Relaxed structures from a DFT study of the reaction Sb (adatom) + Ge (top layer) → Sb (top layer) + Ge (adatom) (incorporation of an adatom) on clean Si(001)-2×1, with its top layer of Ge

They can include metastable forms and reference structures, such as a clean host or a free molecule. Learned potentials proposed many of the starting structures, and made any amorphous part.

A slab (Ge16H32SbSi96, net moment 1 μB), relaxed in r2SCAN+rVV10 with the first 64 atoms held:
145
Lattice="15.3748 0 0 0 15.3748 0 0 0 25" pbc="T T F"
H 1.922 0.789 6
H 5.766 0.789 6
H 9.609 0.789 6
H 13.453 0.789 6
H 1.922 3.055 6
H 5.766 3.055 6
H 9.609 3.055 6
H 13.453 3.055 6
H 1.922 4.633 6
H 5.766 4.633 6
H 9.609 4.633 6
H 13.453 4.633 6
H 1.922 6.899 6
H 5.766 6.899 6
H 9.609 6.899 6
H 13.453 6.899 6
H 1.922 8.476 6
H 5.766 8.476 6
H 9.609 8.476 6
H 13.453 8.476 6
H 1.922 10.742 6
H 5.766 10.742 6
H 9.609 10.742 6
H 13.453 10.742 6
H 1.922 12.32 6
H 5.766 12.32 6
H 9.609 12.32 6
H 13.453 12.32 6
H 1.922 14.586 6
H 5.766 14.586 6
H 9.609 14.586 6
H 13.453 14.586 6
Si 1.922 1.922 6.968
Si 5.766 1.922 6.968
Si 9.609 1.922 6.968
Si 13.453 1.922 6.968
Si 1.922 5.766 6.968
Si 5.766 5.766 6.968
Si 9.609 5.766 6.968
Si 13.453 5.766 6.968
Si 1.922 9.609 6.968
Si 5.766 9.609 6.968
Si 9.609 9.609 6.968
Si 13.453 9.609 6.968
Si 1.922 13.453 6.968
Si 5.766 13.453 6.968
Si 9.609 13.453 6.968
Si 13.453 13.453 6.968
Si 0 1.922 8.327
Si 3.844 1.922 8.327
Si 7.687 1.922 8.327
Si 11.531 1.922 8.327
Si 0 5.766 8.327
Si 3.844 5.766 8.327
Si 7.687 5.766 8.327
Si 11.531 5.766 8.327
Si 0 9.609 8.327
Si 3.844 9.609 8.327
Si 7.687 9.609 8.327
Si 11.531 9.609 8.327
Si 0 13.453 8.327
Si 3.844 13.453 8.327
Si 7.687 13.453 8.327
Si 11.531 13.453 8.327
Si 3.893 0 9.683
Si 7.681 -0.001 9.69
Si 3.863 3.844 9.685
Si 7.649 3.847 9.693
Si 11.545 3.844 9.685
Si 15.325 3.844 9.687
Si 3.894 7.686 9.683
Si 7.662 7.685 9.678
Si 11.567 7.688 9.682
Si 15.371 7.681 9.674
Si 3.859 11.532 9.682
Si 7.635 11.533 9.683
Si 11.54 11.532 9.679
Si 15.336 11.537 9.672
Si 11.576 15.373 9.691
Si 15.353 15.372 9.693
Si 1.903 3.842 10.963
Si 9.602 3.856 10.984
Si 1.946 7.686 10.965
Si 9.613 7.693 10.963
Si 1.901 11.533 10.962
Si 9.585 11.542 10.965
Si 1.943 15.373 10.965
Si 9.635 15.365 10.988
Si 5.788 0 11.115
Si 5.747 3.846 11.124
Si 13.425 3.836 11.123
Si 5.784 7.685 11.122
Si 13.479 7.668 11.085
Si 5.739 11.533 11.118
Si 13.441 11.555 11.086
Si 13.464 15.365 11.137
Si 1.921 1.921 12.3
Si 9.607 1.926 12.312
Si 1.927 5.763 12.301
Si 9.591 5.791 12.312
Si 1.913 9.61 12.297
Si 9.493 9.618 12.276
Si 9.629 13.441 12.33
Si 1.921 13.451 12.304
Si 13.506 9.609 12.418
Si 5.767 1.919 12.513
Si 13.446 1.919 12.528
Si 5.778 5.764 12.524
Si 13.47 5.769 12.514
Si 5.757 9.612 12.51
Si 13.435 13.437 12.541
Si 5.769 13.457 12.51
Si 11.453 9.589 13.547
Si 3.771 1.795 13.79
Si 11.452 1.769 13.813
Si 0.074 2.043 13.793
Si 7.758 2.03 13.798
Si 0.082 5.627 13.798
Si 7.785 5.679 13.79
Si 11.464 5.804 13.793
Si 3.777 5.898 13.794
Si 3.762 9.486 13.784
Si 0.062 9.733 13.789
Si 7.735 9.725 13.806
Si 0.069 13.314 13.794
Si 7.759 13.311 13.789
Si 11.441 13.504 13.842
Si 3.775 13.584 13.793
Ge 2.914 3.847 14.603
Ge 0.929 7.684 14.602
Ge 2.905 11.536 14.604
Ge 0.934 15.365 14.602
Ge 8.624 15.353 14.599
Ge 10.523 3.784 14.654
Ge 10.633 11.483 14.898
Ge 10.771 7.753 15.021
Ge 3.317 0.002 15.403
Ge 0.53 3.833 15.411
Ge 8.141 3.848 15.388
Ge 3.315 7.696 15.402
Sb 8.085 7.702 15.394
Ge 0.511 11.522 15.407
Ge 8.115 11.517 15.418
Ge 10.999 15.341 15.412
Ge 11.969 9.682 16.05

A slab (Ge16H32SbSi96, net moment 1 μB), relaxed in r2SCAN+rVV10 with the first 64 atoms held:
145
Lattice="15.3748 0 0 0 15.3748 0 0 0 25" pbc="T T F"
H 1.922 0.789 6
H 5.766 0.789 6
H 9.609 0.789 6
H 13.453 0.789 6
H 1.922 3.055 6
H 5.766 3.055 6
H 9.609 3.055 6
H 13.453 3.055 6
H 1.922 4.633 6
H 5.766 4.633 6
H 9.609 4.633 6
H 13.453 4.633 6
H 1.922 6.899 6
H 5.766 6.899 6
H 9.609 6.899 6
H 13.453 6.899 6
H 1.922 8.476 6
H 5.766 8.476 6
H 9.609 8.476 6
H 13.453 8.476 6
H 1.922 10.742 6
H 5.766 10.742 6
H 9.609 10.742 6
H 13.453 10.742 6
H 1.922 12.32 6
H 5.766 12.32 6
H 9.609 12.32 6
H 13.453 12.32 6
H 1.922 14.586 6
H 5.766 14.586 6
H 9.609 14.586 6
H 13.453 14.586 6
Si 1.922 1.922 6.968
Si 5.766 1.922 6.968
Si 9.609 1.922 6.968
Si 13.453 1.922 6.968
Si 1.922 5.766 6.968
Si 5.766 5.766 6.968
Si 9.609 5.766 6.968
Si 13.453 5.766 6.968
Si 1.922 9.609 6.968
Si 5.766 9.609 6.968
Si 9.609 9.609 6.968
Si 13.453 9.609 6.968
Si 1.922 13.453 6.968
Si 5.766 13.453 6.968
Si 9.609 13.453 6.968
Si 13.453 13.453 6.968
Si 0 1.922 8.327
Si 3.844 1.922 8.327
Si 7.687 1.922 8.327
Si 11.531 1.922 8.327
Si 0 5.766 8.327
Si 3.844 5.766 8.327
Si 7.687 5.766 8.327
Si 11.531 5.766 8.327
Si 0 9.609 8.327
Si 3.844 9.609 8.327
Si 7.687 9.609 8.327
Si 11.531 9.609 8.327
Si 0 13.453 8.327
Si 3.844 13.453 8.327
Si 7.687 13.453 8.327
Si 11.531 13.453 8.327
Si 3.864 -0.001 9.688
Si 11.538 0.001 9.688
Si 15.322 -0.001 9.688
Si 3.889 3.842 9.681
Si 7.678 3.846 9.687
Si 11.575 3.844 9.69
Si 15.352 3.845 9.692
Si 3.862 7.687 9.684
Si 7.641 7.685 9.684
Si 11.546 7.689 9.677
Si 15.34 7.68 9.672
Si 3.893 11.532 9.682
Si 7.662 11.535 9.678
Si 11.568 11.53 9.681
Si 15.371 11.537 9.675
Si 7.645 15.372 9.695
Si 1.901 -0.001 10.963
Si 1.941 3.843 10.965
Si 9.631 3.858 10.985
Si 1.905 7.686 10.963
Si 9.594 7.699 10.963
Si 1.946 11.533 10.965
Si 9.615 11.546 10.96
Si 9.594 15.368 10.991
Si 13.421 0 11.124
Si 5.786 3.832 11.11
Si 13.464 3.843 11.136
Si 5.746 7.691 11.12
Si 13.444 7.662 11.087
Si 5.78 11.538 11.12
Si 13.479 11.55 11.086
Si 5.748 15.361 11.131
Si 1.919 1.92 12.3
Si 9.605 1.93 12.318
Si 1.922 5.766 12.302
Si 9.651 5.796 12.308
Si 1.913 9.608 12.297
Si 9.489 9.625 12.274
Si 9.571 13.44 12.324
Si 1.928 13.455 12.304
Si 13.508 9.608 12.42
Si 5.765 1.917 12.516
Si 13.443 1.916 12.531
Si 5.746 5.757 12.493
Si 13.445 5.772 12.534
Si 5.757 9.612 12.511
Si 5.802 13.446 12.539
Si 13.461 13.444 12.519
Si 11.45 9.605 13.542
Si 7.765 5.796 13.723
Si 0.072 1.789 13.796
Si 7.749 1.761 13.813
Si 3.768 2.044 13.791
Si 11.446 2.039 13.816
Si 3.768 5.633 13.799
Si 11.448 5.664 13.832
Si 0.074 5.894 13.794
Si 0.063 9.481 13.791
Si 3.763 9.739 13.786
Si 7.734 9.733 13.807
Si 3.785 13.317 13.789
Si 7.793 13.414 13.838
Si 11.459 13.38 13.804
Si 0.078 13.584 13.795
Ge 0.933 3.841 14.604
Ge 8.652 3.784 14.618
Ge 2.907 7.689 14.604
Ge 0.93 11.53 14.603
Ge 2.916 15.363 14.602
Ge 10.508 0.016 14.652
Ge 10.834 7.718 14.943
Ge 10.559 11.451 14.941
Ge 0.532 -0.001 15.41
Ge 3.316 3.836 15.407
Ge 11.025 3.844 15.424
Ge 0.513 7.689 15.406
Sb 8.156 7.722 15.413
Ge 3.315 11.528 15.405
Ge 8.036 11.545 15.406
Ge 8.137 15.304 15.377
Ge 11.936 9.67 16.057

A slab (Ge16H32SbSi96, net moment 1 μB), relaxed in r2SCAN+rVV10 with the first 64 atoms held:
145
Lattice="15.3748 0 0 0 15.3748 0 0 0 25" pbc="T T F"
H 1.922 0.789 6
H 5.766 0.789 6
H 9.609 0.789 6
H 13.453 0.789 6
H 1.922 3.055 6
H 5.766 3.055 6
H 9.609 3.055 6
H 13.453 3.055 6
H 1.922 4.633 6
H 5.766 4.633 6
H 9.609 4.633 6
H 13.453 4.633 6
H 1.922 6.899 6
H 5.766 6.899 6
H 9.609 6.899 6
H 13.453 6.899 6
H 1.922 8.476 6
H 5.766 8.476 6
H 9.609 8.476 6
H 13.453 8.476 6
H 1.922 10.742 6
H 5.766 10.742 6
H 9.609 10.742 6
H 13.453 10.742 6
H 1.922 12.32 6
H 5.766 12.32 6
H 9.609 12.32 6
H 13.453 12.32 6
H 1.922 14.586 6
H 5.766 14.586 6
H 9.609 14.586 6
H 13.453 14.586 6
Si 1.922 1.922 6.968
Si 5.766 1.922 6.968
Si 9.609 1.922 6.968
Si 13.453 1.922 6.968
Si 1.922 5.766 6.968
Si 5.766 5.766 6.968
Si 9.609 5.766 6.968
Si 13.453 5.766 6.968
Si 1.922 9.609 6.968
Si 5.766 9.609 6.968
Si 9.609 9.609 6.968
Si 13.453 9.609 6.968
Si 1.922 13.453 6.968
Si 5.766 13.453 6.968
Si 9.609 13.453 6.968
Si 13.453 13.453 6.968
Si 0 1.922 8.327
Si 3.844 1.922 8.327
Si 7.687 1.922 8.327
Si 11.531 1.922 8.327
Si 0 5.766 8.327
Si 3.844 5.766 8.327
Si 7.687 5.766 8.327
Si 11.531 5.766 8.327
Si 0 9.609 8.327
Si 3.844 9.609 8.327
Si 7.687 9.609 8.327
Si 11.531 9.609 8.327
Si 0 13.453 8.327
Si 3.844 13.453 8.327
Si 7.687 13.453 8.327
Si 11.531 13.453 8.327
Si 3.864 0.001 9.688
Si 7.646 0.003 9.694
Si 11.538 -0.001 9.689
Si 15.322 0.001 9.688
Si 3.893 3.842 9.682
Si 7.661 3.84 9.678
Si 11.568 3.845 9.68
Si 15.371 3.838 9.675
Si 3.863 7.687 9.684
Si 7.641 7.69 9.684
Si 11.546 7.686 9.677
Si 15.34 7.694 9.672
Si 3.889 11.533 9.681
Si 7.678 11.529 9.687
Si 11.575 11.53 9.69
Si 15.352 11.53 9.692
Si 1.901 0.001 10.963
Si 9.594 0.006 10.991
Si 1.946 3.842 10.965
Si 9.615 3.829 10.959
Si 1.905 7.69 10.963
Si 9.594 7.676 10.963
Si 1.941 11.532 10.965
Si 9.631 11.517 10.985
Si 5.748 0.014 11.131
Si 13.421 0 11.124
Si 5.78 3.836 11.12
Si 13.479 3.826 11.086
Si 5.747 7.683 11.12
Si 13.444 7.713 11.087
Si 5.785 11.543 11.11
Si 13.464 11.532 11.135
Si 1.928 1.92 12.304
Si 9.571 1.934 12.323
Si 9.488 5.749 12.273
Si 1.914 5.767 12.297
Si 1.922 9.609 12.302
Si 9.651 9.579 12.307
Si 9.605 13.444 12.319
Si 1.919 13.454 12.3
Si 13.508 5.768 12.42
Si 5.802 1.929 12.54
Si 13.462 1.931 12.519
Si 5.758 5.763 12.511
Si 5.746 9.618 12.495
Si 13.445 9.603 12.535
Si 5.765 13.458 12.516
Si 13.443 13.459 12.531
Si 11.45 5.772 13.541
Si 7.765 9.577 13.723
Si 0.079 1.788 13.796
Si 7.794 1.959 13.837
Si 11.459 1.995 13.802
Si 3.786 2.06 13.79
Si 3.763 5.639 13.785
Si 7.735 5.639 13.808
Si 0.063 5.891 13.79
Si 0.074 9.478 13.795
Si 3.768 9.745 13.8
Si 11.448 9.713 13.832
Si 3.768 13.334 13.79
Si 11.447 13.337 13.816
Si 0.072 13.583 13.796
Si 7.748 13.613 13.813
Ge 2.917 0.014 14.603
Ge 0.931 3.842 14.602
Ge 2.907 7.689 14.604
Ge 0.933 11.531 14.605
Ge 8.651 11.59 14.618
Ge 10.51 15.36 14.652
Ge 10.558 3.925 14.939
Ge 10.834 7.658 14.942
Ge 8.138 0.07 15.377
Ge 8.038 3.827 15.406
Ge 3.316 3.851 15.404
Ge 0.513 7.682 15.406
Sb 8.156 7.652 15.413
Ge 3.316 11.543 15.408
Ge 11.025 11.532 15.424
Ge 0.532 15.373 15.411
Ge 11.932 5.705 16.056

A slab (Ge16H32SbSi96, net moment 1 μB), relaxed in r2SCAN+rVV10 with the first 64 atoms held:
145
Lattice="15.3748 0 0 0 15.3748 0 0 0 25" pbc="T T F"
H 1.922 0.789 6
H 5.766 0.789 6
H 9.609 0.789 6
H 13.453 0.789 6
H 1.922 3.055 6
H 5.766 3.055 6
H 9.609 3.055 6
H 13.453 3.055 6
H 1.922 4.633 6
H 5.766 4.633 6
H 9.609 4.633 6
H 13.453 4.633 6
H 1.922 6.899 6
H 5.766 6.899 6
H 9.609 6.899 6
H 13.453 6.899 6
H 1.922 8.476 6
H 5.766 8.476 6
H 9.609 8.476 6
H 13.453 8.476 6
H 1.922 10.742 6
H 5.766 10.742 6
H 9.609 10.742 6
H 13.453 10.742 6
H 1.922 12.32 6
H 5.766 12.32 6
H 9.609 12.32 6
H 13.453 12.32 6
H 1.922 14.586 6
H 5.766 14.586 6
H 9.609 14.586 6
H 13.453 14.586 6
Si 1.922 1.922 6.968
Si 5.766 1.922 6.968
Si 9.609 1.922 6.968
Si 13.453 1.922 6.968
Si 1.922 5.766 6.968
Si 5.766 5.766 6.968
Si 9.609 5.766 6.968
Si 13.453 5.766 6.968
Si 1.922 9.609 6.968
Si 5.766 9.609 6.968
Si 9.609 9.609 6.968
Si 13.453 9.609 6.968
Si 1.922 13.453 6.968
Si 5.766 13.453 6.968
Si 9.609 13.453 6.968
Si 13.453 13.453 6.968
Si 0 1.922 8.327
Si 3.844 1.922 8.327
Si 7.687 1.922 8.327
Si 11.531 1.922 8.327
Si 0 5.766 8.327
Si 3.844 5.766 8.327
Si 7.687 5.766 8.327
Si 11.531 5.766 8.327
Si 0 9.609 8.327
Si 3.844 9.609 8.327
Si 7.687 9.609 8.327
Si 11.531 9.609 8.327
Si 0 13.453 8.327
Si 3.844 13.453 8.327
Si 7.687 13.453 8.327
Si 11.531 13.453 8.327
Si 3.874 0.006 9.663
Si 7.674 0.002 9.679
Si 11.583 0.003 9.683
Si 15.365 0.002 9.674
Si 3.871 3.84 9.696
Si 7.651 3.842 9.696
Si 11.535 3.84 9.694
Si 15.326 3.845 9.685
Si 3.893 7.69 9.684
Si 7.675 7.69 9.693
Si 11.571 7.693 9.695
Si 15.362 7.689 9.682
Si 3.847 11.522 9.672
Si 7.652 11.53 9.684
Si 11.549 11.528 9.68
Si 15.327 11.528 9.68
Si 1.941 0.002 10.959
Si 9.632 0.018 10.967
Si 1.903 3.844 10.964
Si 9.588 3.843 11.005
Si 1.944 7.688 10.964
Si 9.624 7.712 10.999
Si 1.899 11.529 10.965
Si 9.602 11.529 10.974
Si 5.763 0.011 11.071
Si 13.489 0.004 11.102
Si 5.764 3.828 11.142
Si 13.428 3.849 11.118
Si 5.784 7.69 11.122
Si 13.478 7.692 11.115
Si 5.734 11.497 11.083
Si 13.434 11.527 11.109
Si 1.92 1.92 12.3
Si 1.919 5.766 12.299
Si 9.605 5.776 12.328
Si 1.916 9.608 12.305
Si 1.934 13.456 12.292
Si 9.673 13.464 12.28
Si 9.589 1.918 12.352
Si 9.575 9.641 12.355
Si 5.714 13.444 12.397
Si 5.761 1.885 12.531
Si 13.463 1.919 12.502
Si 5.751 5.766 12.517
Si 13.45 5.776 12.512
Si 5.759 9.609 12.532
Si 13.448 9.611 12.513
Si 13.488 13.455 12.485
Si 7.728 13.417 13.57
Si 11.482 1.743 13.788
Si 3.764 1.773 13.797
Si 7.746 1.766 13.842
Si 0.073 2.05 13.791
Si 0.07 5.645 13.787
Si 7.755 5.807 13.769
Si 3.762 5.891 13.797
Si 11.463 5.957 13.801
Si 3.764 9.466 13.797
Si 11.456 9.46 13.806
Si 7.746 9.627 13.834
Si 0.067 9.743 13.796
Si 0.09 13.331 13.779
Si 3.791 13.573 13.774
Si 11.511 13.627 13.764
Ge 0.945 0.003 14.603
Ge 2.909 3.832 14.598
Ge 10.76 3.845 14.554
Ge 0.927 7.693 14.609
Ge 2.924 11.527 14.593
Ge 10.719 11.562 14.566
Ge 8.335 3.806 14.933
Ge 8.299 11.59 15.149
Ge 8.539 15.24 15.111
Ge 0.525 3.847 15.397
Ge 3.313 7.68 15.418
Ge 0.539 11.543 15.399
Ge 3.339 15.349 15.406
Ge 11.076 15.35 15.428
Sb 8.196 7.688 15.482
Ge 11.02 7.706 15.456
Ge 6.926 13.558 15.942

A slab (Ge16H32SbSi96, net moment 1 μB), relaxed in r2SCAN+rVV10 with the first 64 atoms held:
145
Lattice="15.3748 0 0 0 15.3748 0 0 0 25" pbc="T T F"
H 1.922 0.789 6
H 5.766 0.789 6
H 9.609 0.789 6
H 13.453 0.789 6
H 1.922 3.055 6
H 5.766 3.055 6
H 9.609 3.055 6
H 13.453 3.055 6
H 1.922 4.633 6
H 5.766 4.633 6
H 9.609 4.633 6
H 13.453 4.633 6
H 1.922 6.899 6
H 5.766 6.899 6
H 9.609 6.899 6
H 13.453 6.899 6
H 1.922 8.476 6
H 5.766 8.476 6
H 9.609 8.476 6
H 13.453 8.476 6
H 1.922 10.742 6
H 5.766 10.742 6
H 9.609 10.742 6
H 13.453 10.742 6
H 1.922 12.32 6
H 5.766 12.32 6
H 9.609 12.32 6
H 13.453 12.32 6
H 1.922 14.586 6
H 5.766 14.586 6
H 9.609 14.586 6
H 13.453 14.586 6
Si 1.922 1.922 6.968
Si 5.766 1.922 6.968
Si 9.609 1.922 6.968
Si 13.453 1.922 6.968
Si 1.922 5.766 6.968
Si 5.766 5.766 6.968
Si 9.609 5.766 6.968
Si 13.453 5.766 6.968
Si 1.922 9.609 6.968
Si 5.766 9.609 6.968
Si 9.609 9.609 6.968
Si 13.453 9.609 6.968
Si 1.922 13.453 6.968
Si 5.766 13.453 6.968
Si 9.609 13.453 6.968
Si 13.453 13.453 6.968
Si 0 1.922 8.327
Si 3.844 1.922 8.327
Si 7.687 1.922 8.327
Si 11.531 1.922 8.327
Si 0 5.766 8.327
Si 3.844 5.766 8.327
Si 7.687 5.766 8.327
Si 11.531 5.766 8.327
Si 0 9.609 8.327
Si 3.844 9.609 8.327
Si 7.687 9.609 8.327
Si 11.531 9.609 8.327
Si 0 13.453 8.327
Si 3.844 13.453 8.327
Si 7.687 13.453 8.327
Si 11.531 13.453 8.327
Si 3.886 -0.001 9.691
Si 11.58 0.001 9.685
Si 15.368 0 9.695
Si 3.863 3.847 9.689
Si 7.641 3.844 9.689
Si 11.545 3.842 9.682
Si 15.339 3.848 9.692
Si 3.887 7.687 9.681
Si 7.682 7.678 9.664
Si 11.574 7.686 9.678
Si 15.358 7.685 9.682
Si 3.854 11.53 9.684
Si 7.648 11.538 9.675
Si 11.538 11.535 9.677
Si 15.324 11.533 9.683
Si 7.663 15.37 9.695
Si 9.594 3.845 10.971
Si 1.914 3.858 10.987
Si 1.936 7.709 10.968
Si 9.627 7.686 10.957
Si 9.589 11.529 10.967
Si 1.895 11.556 10.971
Si 1.948 15.366 10.994
Si 9.631 15.371 10.966
Si 13.473 0.003 11.122
Si 5.743 3.837 11.13
Si 13.432 3.833 11.112
Si 5.802 7.659 11.08
Si 13.465 7.688 11.107
Si 5.754 11.548 11.093
Si 13.419 11.552 11.102
Si 5.772 15.352 11.138
Si 1.926 1.931 12.318
Si 9.607 1.919 12.302
Si 1.949 5.803 12.323
Si 9.576 5.776 12.293
Si 1.859 9.631 12.298
Si 9.553 9.599 12.286
Si 1.949 13.446 12.345
Si 9.6 13.45 12.308
Si 5.819 9.595 12.411
Si 5.761 1.908 12.519
Si 13.455 1.924 12.526
Si 5.802 5.764 12.522
Si 13.468 5.761 12.495
Si 13.43 9.623 12.475
Si 13.449 13.46 12.52
Si 5.726 13.43 12.552
Si 3.806 9.546 13.586
Si 11.456 5.788 13.746
Si 11.429 9.599 13.731
Si 3.777 1.756 13.814
Si 11.455 1.781 13.8
Si 7.758 2.031 13.79
Si 0.078 2.051 13.807
Si 0.08 5.639 13.792
Si 7.793 5.675 13.796
Si 3.815 5.855 13.817
Si 7.751 9.692 13.771
Si 0.012 9.809 13.784
Si 0.07 13.327 13.793
Si 7.741 13.322 13.792
Si 11.451 13.593 13.802
Si 3.737 13.449 13.875
Ge 2.917 3.803 14.641
Ge 10.529 3.791 14.625
Ge 0.797 7.742 14.587
Ge 10.504 11.589 14.629
Ge 0.944 15.368 14.612
Ge 8.614 15.361 14.605
Ge 10.778 7.695 15.021
Ge 3.005 11.451 15.066
Ge 3.214 7.755 15.218
Ge 10.998 0 15.412
Ge 8.152 3.842 15.387
Ge 0.526 3.851 15.418
Sb 8.087 7.699 15.408
Ge 0.473 11.544 15.422
Ge 8.113 11.509 15.38
Ge 3.316 15.329 15.411
Ge 4.607 9.786 15.939

A slab (Ge16H32SbSi96, net moment 1 μB), relaxed in r2SCAN+rVV10 with the first 64 atoms held:
145
Lattice="15.3748 0 0 0 15.3748 0 0 0 25" pbc="T T F"
H 1.922 0.789 6
H 5.766 0.789 6
H 9.609 0.789 6
H 13.453 0.789 6
H 1.922 3.055 6
H 5.766 3.055 6
H 9.609 3.055 6
H 13.453 3.055 6
H 1.922 4.633 6
H 5.766 4.633 6
H 9.609 4.633 6
H 13.453 4.633 6
H 1.922 6.899 6
H 5.766 6.899 6
H 9.609 6.899 6
H 13.453 6.899 6
H 1.922 8.476 6
H 5.766 8.476 6
H 9.609 8.476 6
H 13.453 8.476 6
H 1.922 10.742 6
H 5.766 10.742 6
H 9.609 10.742 6
H 13.453 10.742 6
H 1.922 12.32 6
H 5.766 12.32 6
H 9.609 12.32 6
H 13.453 12.32 6
H 1.922 14.586 6
H 5.766 14.586 6
H 9.609 14.586 6
H 13.453 14.586 6
Si 1.922 1.922 6.968
Si 5.766 1.922 6.968
Si 9.609 1.922 6.968
Si 13.453 1.922 6.968
Si 1.922 5.766 6.968
Si 5.766 5.766 6.968
Si 9.609 5.766 6.968
Si 13.453 5.766 6.968
Si 1.922 9.609 6.968
Si 5.766 9.609 6.968
Si 9.609 9.609 6.968
Si 13.453 9.609 6.968
Si 1.922 13.453 6.968
Si 5.766 13.453 6.968
Si 9.609 13.453 6.968
Si 13.453 13.453 6.968
Si 0 1.922 8.327
Si 3.844 1.922 8.327
Si 7.687 1.922 8.327
Si 11.531 1.922 8.327
Si 0 5.766 8.327
Si 3.844 5.766 8.327
Si 7.687 5.766 8.327
Si 11.531 5.766 8.327
Si 0 9.609 8.327
Si 3.844 9.609 8.327
Si 7.687 9.609 8.327
Si 11.531 9.609 8.327
Si 0 13.453 8.327
Si 3.844 13.453 8.327
Si 7.687 13.453 8.327
Si 11.531 13.453 8.327
Si 3.883 0 9.677
Si 7.692 0.009 9.665
Si 11.585 0.002 9.676
Si 15.359 0.002 9.681
Si 3.859 3.84 9.687
Si 7.644 3.845 9.691
Si 11.55 3.844 9.682
Si 15.336 3.838 9.692
Si 3.885 7.688 9.694
Si 7.656 7.692 9.694
Si 11.574 7.686 9.69
Si 15.366 7.688 9.693
Si 3.851 11.532 9.683
Si 7.652 11.522 9.677
Si 11.543 11.528 9.676
Si 15.322 11.531 9.683
Si 9.639 0.001 10.956
Si 1.912 3.83 10.988
Si 9.598 3.852 10.973
Si 1.945 7.698 10.993
Si 9.615 7.691 10.972
Si 1.892 11.508 10.972
Si 9.595 11.523 10.969
Si 1.936 15.353 10.969
Si 5.802 0.029 11.065
Si 13.474 -0.001 11.111
Si 13.434 3.843 11.116
Si 5.741 3.853 11.124
Si 5.771 7.711 11.143
Si 13.473 7.682 11.119
Si 5.753 11.513 11.087
Si 13.421 11.52 11.105
Si 1.947 1.885 12.324
Si 9.623 1.92 12.293
Si 1.924 5.759 12.316
Si 9.61 5.777 12.311
Si 1.948 9.617 12.344
Si 9.604 9.603 12.316
Si 1.86 13.432 12.301
Si 9.602 13.454 12.286
Si 5.807 13.474 12.394
Si 5.785 1.917 12.506
Si 13.448 1.92 12.508
Si 5.757 5.775 12.524
Si 13.454 5.757 12.517
Si 13.448 9.605 12.508
Si 13.413 13.445 12.488
Si 5.722 9.638 12.556
Si 3.806 13.518 13.591
Si 3.811 1.831 13.821
Si 11.46 1.786 13.799
Si 0.073 2.041 13.786
Si 7.773 2.039 13.777
Si 0.075 5.634 13.803
Si 7.767 5.616 13.764
Si 3.773 5.931 13.815
Si 11.461 5.902 13.795
Si 11.458 9.47 13.795
Si 0.066 9.733 13.786
Si 7.753 9.782 13.76
Si 0.005 13.254 13.781
Si 7.736 13.35 13.756
Si 11.437 13.576 13.782
Si 3.733 9.614 13.878
Ge 10.591 3.844 14.585
Ge 2.912 3.884 14.639
Ge 0.939 7.692 14.609
Ge 10.574 11.524 14.584
Ge 0.794 15.317 14.586
Ge 8.616 15.371 14.589
Sb 8.375 7.701 15.137
Ge 2.996 11.611 15.07
Ge 3.21 15.305 15.222
Ge 0.522 3.831 15.411
Ge 8.209 3.828 15.366
Ge 3.314 7.733 15.414
Ge 0.466 11.516 15.415
Ge 8.178 11.572 15.356
Ge 10.997 15.362 15.408
Ge 11.144 7.687 15.456
Ge 4.6 13.269 15.941
